Relaxed structures from a DFT study of these cases:
- the reaction O-H* + Ru(EtCp)2 → O-Ru(EtCp)* + EtCpH (Ru(EtCp)2 = bis(ethylcyclopentadienyl)ruthenium) at a full inhibitor layer of methanesulfonic acid (bound by MeSO3H + OH* → CH3SO3* + H2O; 3.4 per nm²), less one molecule per cell, on amorphous SiO2 with 4.1 OH per nm²
- bis(ethylcyclopentadienyl)ruthenium adsorbed on a full inhibitor layer of methanesulfonic acid (bound by MeSO3H + OH* → CH3SO3* + H2O; 3.4 per nm²), less one molecule per cell, on amorphous SiO2 with 4.1 OH per nm²
- the reaction [CH3O3S]* + Ru(EtCp)2 → EtCp* + [CH3O3S]Ru(EtCp) (Ru(EtCp)2 = bis(ethylcyclopentadienyl)ruthenium) at a full inhibitor layer of methanesulfonic acid (bound by MeSO3H + OH* → CH3SO3* + H2O; 3.4 per nm²), less one molecule per cell, on amorphous SiO2 with 4.1 OH per nm²
- the reaction O-H* + Ru(EtCp)2 → O-Ru(EtCp)* + EtCpH (Ru(EtCp)2 = bis(ethylcyclopentadienyl)ruthenium) at a full inhibitor layer of methanesulfonic acid (bound by MeSO3H + OH* → CH3SO3* + H2O; 3.4 per nm²) on amorphous SiO2 with 4.1 OH per nm²
- bis(ethylcyclopentadienyl)ruthenium adsorbed on a full inhibitor layer of methanesulfonic acid (bound by MeSO3H + OH* → CH3SO3* + H2O; 3.4 per nm²) on amorphous SiO2 with 4.1 OH per nm²
- the reaction [CH3O3S]* + Ru(EtCp)2 → EtCp* + [CH3O3S]Ru(EtCp) (Ru(EtCp)2 = bis(ethylcyclopentadienyl)ruthenium) at a full inhibitor layer of methanesulfonic acid (bound by MeSO3H + OH* → CH3SO3* + H2O; 3.4 per nm²) on amorphous SiO2 with 4.1 OH per nm²

They can include metastable forms and reference structures, such as a clean host or a free molecule. Learned potentials proposed many of the starting structures, and made any amorphous part.

A slab (C4H20O68S4Si29), relaxed in r2SCAN+rVV10 with the first 34 atoms held:
125
Lattice="12.0481 0 0 -0.1842 12.0409 0 0 0 27.5" pbc="T T F"
H 6.495 8.504 6
H 1.397 2.37 6.221
H 5.891 4.253 6.189
H 11.44 11.547 6.235
O 0.269 11.591 6.618
O 0.771 2.226 6.933
O 8.161 3.645 7.092
H 10.633 4.226 7.212
Si 6.606 3.958 7.436
Si 6.571 8.685 7.449
Si 0.771 0.764 7.654
O 7.192 10.182 7.743
H 2.94 4.14 7.884
Si 9.444 3.98 8.027
O 5.941 2.668 8.148
O 7.549 7.546 8.092
O 5.076 8.57 8.086
O 2.237 0.405 8.21
O 6.488 5.182 8.481
O 9.145 0.083 8.704
O 11.695 0.874 8.784
O 9.067 5.368 8.81
O 3.884 10.753 8.875
O 9.703 2.679 8.951
Si 7.654 6.183 8.968
Si 7.948 10.878 9
Si 3.326 0.06 9.347
Si 10.2 1.178 9.301
Si 4.285 9.267 9.312
O 8.806 9.659 9.647
O 2.968 8.441 9.835
O 6.863 11.426 10.101
O 5.329 9.28 10.562
O 2.308 11.819 10.685
Si 3.013 4.298 9.33
O 3.018 5.893 9.465
O 4.467 1.165 9.657
Si 5.356 2.514 9.656
O 4.38 3.746 9.991
O 1.804 3.603 10.158
O 7.331 6.434 10.53
Si 2.857 7.024 10.575
O 6.54 2.622 10.764
O 10.344 1.106 10.905
Si 9.198 9.475 11.216
O 1.411 6.799 11.277
O 11.726 3.297 11.545
O 10.684 10.004 11.484
O 4.135 7.032 11.588
Si 1.295 3.318 11.672
O 9.023 7.958 11.739
Si 7.097 11.478 11.717
O 9.032 3.178 11.76
Si 10.451 2.381 11.91
Si 4.974 8.405 11.919
Si 7.596 2.44 11.972
Si 7.681 7.079 11.963
Si 1.999 0.282 12.139
O 7.934 0.866 12.066
O 8.17 10.35 12.087
O 1.946 1.922 12.218
O 0.313 11.809 12.359
O 6.414 7.95 12.492
O 1.69 4.584 12.648
Si 1.162 6.132 12.735
O 5.861 11.294 12.742
Si 11.403 10.602 12.802
O 3.991 9.248 12.873
O 7.973 5.951 13.082
O 11.679 6.148 13.303
O 2.738 11.603 13.258
O 10.75 1.842 13.398
O 7.031 2.833 13.443
O 0.209 9.351 13.362
O 1.903 7.178 13.746
O 10.303 11.263 13.818
H 5.264 5.697 13.872
Si 3.363 10.275 13.966
Si 10.229 0.713 14.411
Si 1.121 8.493 14.389
Si 5.936 11.32 14.405
Si 8.565 5.629 14.541
O 9.186 4.149 14.576
O 8.724 1.116 14.809
Si 7.324 1.929 14.775
O 6.172 0.82 14.86
C 4.908 5.721 14.901
Si 11.308 6.489 14.86
O 2.293 9.469 14.882
O 4.542 10.73 14.946
H 3.968 6.269 14.96
O 9.719 6.689 14.992
O 7.197 10.502 14.975
H 7.036 9.56 15.149
H 4.806 4.717 15.311
O 6.294 7.896 15.342
H 9.594 3.891 15.432
O 0.064 7.783 15.408
O 11.857 5.155 15.68
O 7.378 5.732 15.685
O 11.129 0.864 15.785
S 6.072 6.59 15.897
O 7.169 2.917 16.077
O -0.004 10.753 16.197
H 0.917 2.818 16.417
H 9.242 10.732 16.481
S 11.316 11.787 16.869
O 10.351 3.744 16.959
S 11.55 4.541 17.111
C 0.884 3.479 17.28
O 5.722 6.459 17.271
C 9.727 11.193 17.342
H 1.782 4.088 17.364
S 6.588 2.483 17.514
O 5.172 2.667 17.474
H 9.132 12.024 17.719
O 7.143 1.202 17.84
O 0.055 0.455 17.949
O 11.554 5.574 18.091
H 9.898 10.452 18.122
H 0.72 2.888 18.179
H 6.932 4.695 18.209
H 8.407 3.673 18.39
C 7.328 3.727 18.509
H 7.034 3.495 19.532

A slab (C18H38O68RuS4Si29), relaxed in r2SCAN+rVV10 with the first 34 atoms held:
158
Lattice="12.0481 0 0 -0.1842 12.0409 0 0 0 30" pbc="T T F"
H 6.495 8.504 6
H 1.397 2.37 6.221
H 5.891 4.253 6.189
H 11.44 11.547 6.236
O 0.269 11.591 6.618
O 0.771 2.226 6.933
O 8.161 3.645 7.092
H 10.633 4.226 7.212
Si 6.606 3.958 7.436
Si 6.571 8.685 7.449
Si 0.771 0.764 7.654
O 7.192 10.182 7.744
H 2.94 4.14 7.884
Si 9.444 3.98 8.027
O 5.941 2.668 8.148
O 7.549 7.546 8.092
O 5.076 8.57 8.086
O 2.237 0.405 8.21
O 6.488 5.182 8.481
O 9.145 0.083 8.704
O 11.695 0.874 8.784
O 9.067 5.368 8.81
O 3.884 10.753 8.875
O 9.703 2.679 8.951
Si 7.654 6.183 8.968
Si 7.948 10.878 9.001
Si 3.326 0.06 9.346
Si 10.2 1.178 9.301
Si 4.285 9.267 9.312
O 8.806 9.659 9.647
O 2.968 8.441 9.835
O 6.863 11.426 10.101
O 5.329 9.28 10.562
O 2.308 11.819 10.685
Si 3.004 4.306 9.329
O 3.035 5.901 9.465
O 4.474 1.16 9.656
Si 5.354 2.515 9.659
O 4.361 3.735 9.993
O 1.773 3.649 10.155
O 7.32 6.448 10.519
Si 2.874 7.027 10.579
O 6.527 2.649 10.78
O 10.326 1.096 10.906
Si 9.212 9.475 11.208
O 1.423 6.806 11.281
O 10.697 10.011 11.456
O 11.715 3.278 11.565
O 4.149 7.034 11.594
Si 1.284 3.328 11.668
O 9.037 7.956 11.732
Si 7.097 11.454 11.738
O 9.029 3.167 11.777
Si 10.442 2.358 11.924
Si 7.681 7.092 11.945
Si 4.983 8.414 11.931
Si 7.586 2.44 11.983
Si 1.991 0.316 12.119
O 7.896 0.865 12.066
O 8.226 10.375 12.092
O 1.977 1.951 12.185
O 0.285 11.874 12.262
O 6.436 7.976 12.483
O 1.662 4.59 12.66
Si 1.15 6.135 12.728
Si 11.444 10.638 12.737
O 5.939 11.197 12.833
O 3.97 9.245 12.866
O 7.958 5.918 13.025
O 0.311 9.399 13.237
O 2.726 11.597 13.194
O 11.659 6.197 13.28
O 10.727 1.809 13.412
O 7.058 2.83 13.473
H 5.382 5.136 13.64
O 1.901 7.161 13.759
Si 3.356 10.305 13.929
O 10.418 11.237 13.876
Si 1.146 8.518 14.301
Si 10.23 0.683 14.44
Si 8.511 5.679 14.51
Si 5.963 11.26 14.519
O 9.194 4.227 14.634
C 4.957 5.08 14.64
H 3.909 5.377 14.617
O 8.714 1.054 14.805
Si 7.32 1.88 14.78
Si 11.239 6.614 14.801
O 6.134 0.823 14.867
O 9.645 6.792 14.901
O 2.268 9.509 14.87
O 4.468 10.799 14.936
O 1.2 0.735 15.01
H 5.071 4.088 15.072
O 5.592 7.564 15.133
O -0.008 7.936 15.308
O 7.076 10.459 15.278
H 9.575 3.972 15.493
O 7.29 5.839 15.607
O 11.786 5.351 15.734
S 5.752 6.256 15.683
H 9.708 9.655 15.828
O 10.986 0.844 15.916
O 7.219 2.891 16.09
S 0.48 0.715 16.249
H -0.057 10.42 16.318
H 4.435 8.935 16.782
C 9.392 9.583 16.858
O 5.374 6.017 17.043
H 8.501 7.536 16.955
C 0.41 11.156 16.969
O 10.517 3.847 17.133
H 1.475 10.956 17.069
H 5.133 11.708 17.1
S 11.363 5.011 17.222
O 0.773 1.681 17.259
H 1.314 3.796 17.335
Ru 7.359 10.114 17.328
C 8.696 8.481 17.43
H 3.27 10.075 17.385
S 6.874 2.462 17.592
C 4.266 9.662 17.583
C 5.283 10.785 17.643
H 9.666 11.675 17.646
O 5.455 2.348 17.711
O 10.833 6.188 17.843
C 9.332 10.66 17.799
O 7.706 1.343 17.934
C 0.876 4.609 17.907
H 1.482 5.513 17.888
H -0.076 11.168 17.941
H 1.771 8.255 18.048
H 6.838 4.745 18.112
H 8.493 4.027 18.238
C 7.433 3.895 18.439
H 3.794 6.983 18.733
C 8.293 8.841 18.76
H 0.694 4.284 18.93
C 4.346 9.019 18.939
C 5.882 10.747 18.909
C 8.714 10.184 19.008
C 2.003 8.126 19.109
C 3.497 7.857 19.325
H 7.752 8.208 19.447
H 6.333 11.611 19.377
H 7.261 3.691 19.495
H 1.39 7.305 19.484
H 1.692 9.035 19.629
C 5.288 9.642 19.672
H 8.438 11.988 20.088
C 8.658 10.937 20.293
H 3.683 7.607 20.373
H 10.803 11.249 20.46
H 5.569 9.374 20.684
H 7.847 10.55 20.914
C 9.986 10.823 21.046
H 10.232 9.779 21.251
H 9.941 11.357 21.996

A slab (C11H28O68RuS4Si29), relaxed in r2SCAN+rVV10 with the first 34 atoms held:
141
Lattice="12.0481 0 0 -0.1842 12.0409 0 0 0 30" pbc="T T F"
H 6.495 8.504 6
H 1.397 2.37 6.221
H 5.891 4.253 6.189
H 11.44 11.547 6.235
O 0.269 11.591 6.618
O 0.771 2.226 6.933
O 8.161 3.645 7.092
H 10.633 4.226 7.212
Si 6.606 3.958 7.436
Si 6.571 8.685 7.449
Si 0.771 0.764 7.654
O 7.192 10.182 7.744
H 2.94 4.14 7.884
Si 9.444 3.98 8.027
O 5.941 2.668 8.148
O 7.549 7.546 8.092
O 5.076 8.57 8.086
O 2.237 0.405 8.21
O 6.488 5.182 8.481
O 9.145 0.083 8.704
O 11.695 0.874 8.784
O 9.067 5.368 8.81
O 3.884 10.753 8.875
O 9.703 2.679 8.951
Si 7.654 6.183 8.968
Si 7.948 10.878 9.001
Si 3.326 0.06 9.346
Si 10.2 1.178 9.301
Si 4.285 9.267 9.312
O 8.806 9.659 9.647
O 2.968 8.441 9.835
O 6.863 11.426 10.101
O 5.329 9.28 10.562
O 2.308 11.819 10.685
Si 3.004 4.294 9.333
O 3.01 5.891 9.47
O 4.471 1.163 9.654
Si 5.358 2.513 9.661
O 4.371 3.741 9.992
O 1.787 3.614 10.165
O 7.331 6.435 10.526
Si 2.861 7.026 10.575
O 6.533 2.633 10.782
O 10.333 1.097 10.905
Si 9.196 9.484 11.217
O 1.416 6.81 11.289
O 10.677 10.023 11.483
O 11.722 3.267 11.582
O 4.141 7.031 11.584
Si 1.291 3.307 11.681
O 9.036 7.96 11.733
Si 7.079 11.464 11.725
O 9.029 3.156 11.804
Si 10.446 2.346 11.94
Si 7.692 7.086 11.95
Si 4.98 8.407 11.924
Si 7.585 2.424 11.995
Si 2.01 0.291 12.138
O 7.92 0.853 12.067
O 8.173 10.354 12.089
O 1.979 1.931 12.217
O 0.309 11.841 12.295
O 6.421 7.939 12.484
O 1.672 4.584 12.657
Si 1.154 6.127 12.733
O 5.848 11.275 12.747
Si 11.439 10.626 12.77
O 3.986 9.218 12.895
O 7.989 5.931 13.048
O 2.765 11.58 13.21
O 11.666 6.183 13.298
O 0.292 9.373 13.267
O 10.745 1.784 13.421
O 7.019 2.796 13.478
H 5.426 5.615 13.533
O 1.905 7.153 13.766
O 10.402 11.225 13.893
Si 3.377 10.286 13.967
Si 1.149 8.508 14.325
Si 5.979 11.222 14.427
Si 10.221 0.67 14.455
C 4.959 5.533 14.511
Si 8.566 5.634 14.513
H 3.979 6.011 14.501
O 9.231 4.176 14.595
O 8.712 1.071 14.803
Si 7.302 1.858 14.793
H 4.889 4.494 14.83
Si 11.273 6.579 14.832
O 6.172 0.744 14.906
O 2.28 9.489 14.89
O 7.167 10.321 14.898
O 9.678 6.739 14.963
O 4.528 10.726 14.968
O 1.157 0.329 15.159
O 6.048 7.772 15.27
O 0.015 7.904 15.343
H 9.634 3.906 15.442
O 7.324 5.709 15.613
O 11.85 5.305 15.734
S 5.916 6.391 15.705
O 10.95 0.841 15.937
O 7.162 2.884 16.083
S 0.376 0.466 16.355
H 11.547 10.268 16.353
Ru 7.307 9.12 16.534
O 5.405 6.118 17.008
O 10.513 3.785 17.056
C -0.042 10.926 17.088
S 11.403 4.91 17.202
H 1.28 3.58 17.284
H 10.017 8.882 17.314
O 0.779 1.396 17.36
H 0.945 10.56 17.366
S 6.991 2.451 17.616
C 9.023 9.021 17.713
H 8.717 11.263 17.746
O 7.952 1.423 17.886
O 5.604 2.213 17.861
C 0.886 4.4 17.878
H 1.546 5.265 17.897
O 10.916 6.079 17.871
C 8.346 10.267 17.937
H 8.4 6.894 18.042
H 11.368 11.038 17.962
H 5.896 11.711 18.015
H 8.504 4.164 18.131
H 6.786 4.729 18.132
C 8.154 7.943 18.099
C 7.478 3.939 18.411
C 7.019 9.952 18.413
C 6.928 8.516 18.526
H 4.971 10.385 18.696
H 6.042 7.973 18.821
C 5.929 10.91 18.753
H 0.675 4.049 18.887
H 7.411 3.728 19.478
C 6.118 11.515 20.146
H 7.249 0.014 20.198
H 5.498 0.177 20.368
H 6.124 10.741 20.916

A slab (C4H20O68S4Si29), relaxed in r2SCAN+rVV10 with the first 34 atoms held:
125
Lattice="12.0481 0 0 -0.1842 12.0409 0 0 0 27.5" pbc="T T F"
H 6.495 8.504 6
H 1.397 2.37 6.221
H 5.891 4.253 6.189
H 11.44 11.547 6.235
O 0.269 11.591 6.618
O 0.771 2.226 6.933
O 8.161 3.645 7.092
H 10.633 4.226 7.212
Si 6.606 3.958 7.436
Si 6.571 8.685 7.449
Si 0.771 0.764 7.654
O 7.192 10.182 7.743
H 2.94 4.14 7.884
Si 9.444 3.98 8.027
O 5.941 2.668 8.148
O 7.549 7.546 8.092
O 5.076 8.57 8.086
O 2.237 0.405 8.21
O 6.488 5.182 8.481
O 9.145 0.083 8.704
O 11.695 0.874 8.784
O 9.067 5.368 8.81
O 3.884 10.753 8.875
O 9.703 2.679 8.951
Si 7.654 6.183 8.968
Si 7.948 10.878 9
Si 3.326 0.06 9.347
Si 10.2 1.178 9.301
Si 4.285 9.267 9.312
O 8.806 9.659 9.647
O 2.968 8.441 9.835
O 6.863 11.426 10.101
O 5.329 9.28 10.562
O 2.308 11.819 10.685
Si 3.012 4.298 9.33
O 3.013 5.893 9.467
O 4.467 1.165 9.657
Si 5.356 2.514 9.656
O 4.38 3.747 9.989
O 1.804 3.6 10.157
O 7.332 6.434 10.53
Si 2.855 7.025 10.576
O 6.539 2.624 10.763
O 10.344 1.106 10.904
Si 9.197 9.477 11.217
O 1.41 6.802 11.282
O 11.728 3.298 11.547
O 10.682 10.006 11.487
O 4.133 7.031 11.588
Si 1.296 3.317 11.672
O 9.023 7.959 11.74
Si 7.097 11.48 11.717
O 9.032 3.18 11.757
Si 10.451 2.382 11.909
Si 4.975 8.404 11.918
Si 7.596 2.443 11.97
Si 7.682 7.079 11.963
Si 2 0.282 12.139
O 7.934 0.869 12.065
O 8.169 10.352 12.088
O 1.948 1.921 12.218
O 0.314 11.81 12.36
O 6.414 7.948 12.492
O 1.694 4.584 12.647
Si 1.165 6.13 12.738
O 5.86 11.297 12.741
Si 11.404 10.604 12.804
O 3.992 9.247 12.873
O 7.977 5.949 13.08
O 11.683 6.142 13.311
O 2.74 11.603 13.258
O 10.746 1.842 13.396
O 7.034 2.838 13.442
O 0.211 9.353 13.363
O 1.905 7.178 13.748
O 10.305 11.265 13.824
H 5.22 5.723 13.936
Si 3.367 10.276 13.966
Si 10.225 0.716 14.411
Si 1.123 8.495 14.389
Si 5.937 11.327 14.405
Si 8.569 5.627 14.539
O 9.195 4.149 14.572
O 8.719 1.117 14.808
Si 7.321 1.933 14.775
O 6.163 0.83 14.856
Si 11.309 6.491 14.865
O 2.298 9.468 14.882
O 4.546 10.729 14.946
C 4.892 5.778 14.973
H 3.973 6.358 15.045
O 9.719 6.691 14.992
O 7.206 10.524 14.977
H 7.059 9.58 15.151
O 6.359 7.912 15.34
H 9.596 3.888 15.43
H 4.766 4.785 15.405
O 0.065 7.787 15.409
O 11.852 5.161 15.699
O 7.38 5.719 15.682
O 11.122 0.881 15.786
S 6.11 6.623 15.922
O 7.177 2.92 16.078
O 0.036 10.795 16.185
H 9.281 10.736 16.508
H 0.953 2.871 16.571
S 11.347 11.817 16.864
O 10.345 3.739 16.967
S 11.51 4.581 17.136
O 5.798 6.524 17.308
O 5.155 2.756 17.448
C 0.87 3.572 17.397
C 9.778 11.191 17.365
S 6.563 2.516 17.508
H 1.745 4.213 17.481
O 7.062 1.217 17.849
H 9.18 12.006 17.768
O 0.089 0.5 17.933
O 11.443 5.646 18.08
H 9.979 10.439 18.127
H 6.978 4.717 18.203
H 0.693 3.022 18.319
H 8.415 3.645 18.393
C 7.337 3.736 18.506
H 7.03 3.516 19.527

A slab (C18H38O68RuS4Si29), relaxed in r2SCAN+rVV10 with the first 34 atoms held:
158
Lattice="12.0481 0 0 -0.1842 12.0409 0 0 0 30" pbc="T T F"
H 6.495 8.504 6
H 1.397 2.37 6.221
H 5.891 4.253 6.189
H 11.44 11.547 6.236
O 0.269 11.591 6.618
O 0.771 2.226 6.933
O 8.161 3.645 7.092
H 10.633 4.226 7.212
Si 6.606 3.958 7.436
Si 6.571 8.685 7.449
Si 0.771 0.764 7.654
O 7.192 10.182 7.744
H 2.94 4.14 7.884
Si 9.444 3.98 8.027
O 5.941 2.668 8.148
O 7.549 7.546 8.092
O 5.076 8.57 8.086
O 2.237 0.405 8.21
O 6.488 5.182 8.481
O 9.145 0.083 8.704
O 11.695 0.874 8.784
O 9.067 5.368 8.81
O 3.884 10.753 8.875
O 9.703 2.679 8.951
Si 7.654 6.183 8.968
Si 7.948 10.878 9.001
Si 3.326 0.06 9.346
Si 10.2 1.178 9.301
Si 4.285 9.267 9.312
O 8.806 9.659 9.647
O 2.968 8.441 9.835
O 6.863 11.426 10.101
O 5.329 9.28 10.562
O 2.308 11.819 10.685
Si 2.992 4.303 9.338
O 2.942 5.894 9.518
O 4.468 1.172 9.663
Si 5.353 2.528 9.659
O 4.377 3.763 9.983
O 1.799 3.559 10.146
O 7.301 6.465 10.509
Si 2.804 7.037 10.626
O 6.55 2.656 10.764
O 10.383 1.108 10.903
Si 9.215 9.497 11.216
O 1.399 6.779 11.416
O 10.706 10.008 11.494
O 11.781 3.308 11.627
O 4.117 7.051 11.605
O 9.088 3.194 11.739
Si 1.36 3.315 11.694
O 9.024 7.976 11.713
Si 7.118 11.511 11.712
Si 10.498 2.373 11.913
Si 7.681 7.107 11.928
Si 4.977 8.409 11.913
O 7.96 0.903 12.042
Si 7.635 2.481 11.95
Si 2.031 0.287 12.147
O 8.184 10.377 12.085
O 2.012 1.915 12.209
O 0.351 11.807 12.399
O 6.417 7.959 12.491
O 1.878 4.565 12.622
O 5.883 11.366 12.745
Si 11.437 10.592 12.819
Si 1.297 6.071 12.911
O 4.052 9.281 12.895
O 7.986 5.93 12.984
O 2.81 11.643 13.256
O 10.733 1.842 13.415
O 7.109 2.904 13.434
O 0.255 9.34 13.365
O 11.946 5.851 13.731
O 2.031 7.25 13.769
O 10.304 11.262 13.8
H 5.446 6.096 14.018
Si 3.429 10.323 13.971
H 3.642 3.437 14.128
H 10.283 4.033 14.242
Si 10.228 0.697 14.425
Si 8.771 5.732 14.369
Si 1.206 8.528 14.402
Si 5.979 11.428 14.402
O 9.393 4.25 14.542
O 9.846 6.9 14.638
O 8.733 1.156 14.812
Si 7.363 1.999 14.767
O 6.163 0.936 14.859
O 2.368 9.527 14.894
O 0.976 2.876 15.021
C 5.177 6.427 15.019
H 4.518 7.293 14.96
H 7.286 9.745 15.046
O 7.29 10.716 14.982
O 4.614 10.776 14.955
H 3.586 1.961 15.138
C 3.56 3.05 15.143
Si 11.376 6.521 15.148
O 7.195 8.081 15.218
O 0.218 7.842 15.484
H 4.693 5.631 15.58
O 7.617 5.732 15.586
O 11.061 0.766 15.845
H 4.347 3.418 15.797
S 1.994 3.526 15.809
O 1.903 5.024 15.763
S 6.638 6.926 15.869
O 0.075 10.701 15.948
O 7.229 3.017 16.056
H 9.39 10.468 16.473
H 9.951 5.295 16.609
C 10.92 5.757 16.823
S 11.416 11.635 16.771
H 3.434 7.362 17.002
H 10.31 3.263 17.051
H 11.932 2.695 17.165
O 2.041 3.172 17.247
O 6.404 6.965 17.275
H 10.212 7.879 17.332
C 9.903 10.916 17.324
S 6.969 2.61 17.575
C 11.208 3.315 17.679
C 10.683 6.973 17.691
O 5.554 2.603 17.788
C 11.619 4.777 17.754
H 9.287 11.696 17.771
O 0.226 0.21 17.863
O 7.74 1.438 17.867
H 4.641 5.075 17.87
C 3.24 6.835 17.924
Ru 1.773 5.301 18.038
H 8.71 4.088 18.138
H 7.111 4.904 18.098
H 10.168 10.159 18.061
C 7.655 4.008 18.389
C 3.873 5.643 18.372
H 1.608 8.084 18.808
H 10.457 1.704 18.902
C 11.222 6.781 18.903
C 2.232 7.206 18.867
C 10.916 2.681 19.035
C 11.802 5.439 18.983
H 7.534 3.814 19.454
H 11.835 2.527 19.602
H 10.244 3.293 19.642
C 3.244 5.232 19.597
H 4.161 3.34 19.73
H 11.213 7.495 19.717
H 11.869 4.909 19.925
C 2.256 6.216 19.911
H 1.792 2.9 20.263
C 3.624 4.025 20.389
H 1.624 6.207 20.784
C 2.448 3.302 21.034
H 4.336 4.346 21.161
H 2.799 2.471 21.647
H 1.864 3.965 21.677

A slab (C10H26O65S3Si29), relaxed in r2SCAN+rVV10 with the first 34 atoms held:
133
Lattice="12.0481 0 0 -0.1842 12.0409 0 0 0 30" pbc="T T F"
H 6.495 8.504 6
H 1.397 2.37 6.221
H 5.891 4.253 6.189
H 11.44 11.547 6.235
O 0.269 11.591 6.618
O 0.771 2.226 6.933
O 8.161 3.645 7.092
H 10.633 4.226 7.212
Si 6.606 3.958 7.436
Si 6.571 8.685 7.449
Si 0.771 0.764 7.654
O 7.192 10.182 7.744
H 2.94 4.14 7.884
Si 9.444 3.98 8.027
O 5.941 2.668 8.148
O 7.549 7.546 8.092
O 5.076 8.57 8.086
O 2.237 0.405 8.21
O 6.488 5.182 8.481
O 9.145 0.083 8.704
O 11.695 0.874 8.784
O 9.067 5.368 8.81
O 3.884 10.753 8.875
O 9.703 2.679 8.951
Si 7.654 6.183 8.968
Si 7.948 10.878 9.001
Si 3.326 0.06 9.346
Si 10.2 1.178 9.301
Si 4.285 9.267 9.312
O 8.806 9.659 9.647
O 2.968 8.441 9.835
O 6.863 11.426 10.101
O 5.329 9.28 10.562
O 2.308 11.819 10.685
Si 2.989 4.298 9.333
O 2.958 5.892 9.491
O 4.467 1.169 9.661
Si 5.349 2.526 9.654
O 4.366 3.755 9.983
O 1.786 3.573 10.148
O 7.358 6.443 10.536
Si 2.824 7.031 10.599
O 6.549 2.665 10.743
O 10.354 1.103 10.908
Si 9.216 9.503 11.21
O 1.394 6.799 11.346
O 10.708 10.038 11.439
O 11.762 3.269 11.63
O 4.129 7.032 11.585
Si 1.336 3.314 11.688
O 9.043 7.993 11.744
Si 7.102 11.497 11.71
O 9.065 3.174 11.758
Si 10.472 2.356 11.942
Si 4.986 8.393 11.909
O 7.906 0.9 12.05
Si 7.605 2.482 11.95
Si 7.717 7.09 11.968
Si 2.029 0.297 12.142
O 8.197 10.389 12.084
O 2.016 1.931 12.226
O 0.327 11.865 12.365
O 6.422 7.93 12.495
O 1.784 4.582 12.627
O 5.868 11.292 12.729
Si 1.22 6.106 12.821
Si 11.436 10.628 12.755
O 4.026 9.247 12.876
O 8.076 5.979 13.08
O 2.78 11.613 13.247
O 0.29 9.393 13.269
O 10.728 1.785 13.436
O 7.036 2.919 13.412
O 11.806 6 13.547
O 1.951 7.235 13.75
O 10.297 11.22 13.779
Si 3.407 10.291 13.956
H 5.193 6.321 14.152
Si 1.159 8.555 14.345
Si 10.127 0.64 14.395
Si 5.941 11.391 14.386
O 9.273 4.113 14.501
Si 8.69 5.615 14.52
O 8.632 1.123 14.716
Si 7.268 1.981 14.727
O 6.072 0.915 14.763
O 2.345 9.492 14.876
O 4.592 10.72 14.944
H 10.092 3.921 14.985
O 7.253 10.697 14.997
Si 11.437 6.497 15.084
O 9.816 6.641 15.074
H 7.215 9.734 15.136
C 5.019 6.482 15.215
O 7.139 8.029 15.337
H 4.352 7.331 15.37
O 0.07 7.955 15.388
H 2.703 3.59 15.545
O 7.434 5.639 15.62
H 4.64 5.581 15.695
O 10.794 0.663 15.907
C 1.758 4.004 15.869
O 0.348 11.038 15.876
H 2.19 6.138 16.042
S 6.543 6.888 15.988
H 9.82 9.95 16.008
H 0.543 2.152 16.107
O 7.207 2.86 16.113
C 0.577 3.229 16.145
C 1.507 5.309 16.135
C 0.066 5.446 16.491
C 11.616 4.044 16.571
O 4.935 3.546 16.713
S 11.373 11.573 16.725
H 9.934 2.757 16.955
C 10.112 10.364 16.971
S 6.062 2.828 17.233
C 10.388 3.67 17.348
H 9.633 4.461 17.275
H 11.903 6.057 17.377
O 6.384 6.903 17.404
H 9.268 10.835 17.471
H 10.555 9.593 17.599
O 5.904 1.49 17.702
O 11.902 0.131 17.971
H 7.043 4.789 18.096
C 6.857 3.786 18.471
H 7.773 3.277 18.759
C 10.756 3.446 18.822
H 11.462 2.621 18.908
H 6.16 3.818 19.307
H 11.214 4.338 19.252
H 9.874 3.201 19.418

A molecule (C8H12O3RuS), relaxed in r2SCAN+rVV10:
25
C8H12O3RuS
C 0.355 -0.03 -3.353
S -0.5 1.274 -2.519
O -1.415 0.61 -1.53
O 0.517 1.953 -1.648
O -1.131 2.095 -3.501
H 0.844 -0.663 -2.616
H 1.085 0.426 -4.018
H -0.379 -0.593 -3.926
Ru -0.232 1.124 0.17
C -0.975 0.188 1.92
C 0.339 -0.292 1.595
C 0.734 -1.698 1.283
C -0.36 -2.509 0.599
C 1.237 0.841 1.642
C 0.481 2.005 1.953
C -0.893 1.6 2.102
H -1.879 -0.4 1.945
H 1.632 -1.671 0.657
H 1.032 -2.191 2.217
H -0.703 -2.007 -0.308
H -1.223 -2.641 1.252
H 0.005 -3.501 0.331
H 2.295 0.807 1.429
H 0.857 3.014 2.025
H -1.725 2.26 2.299
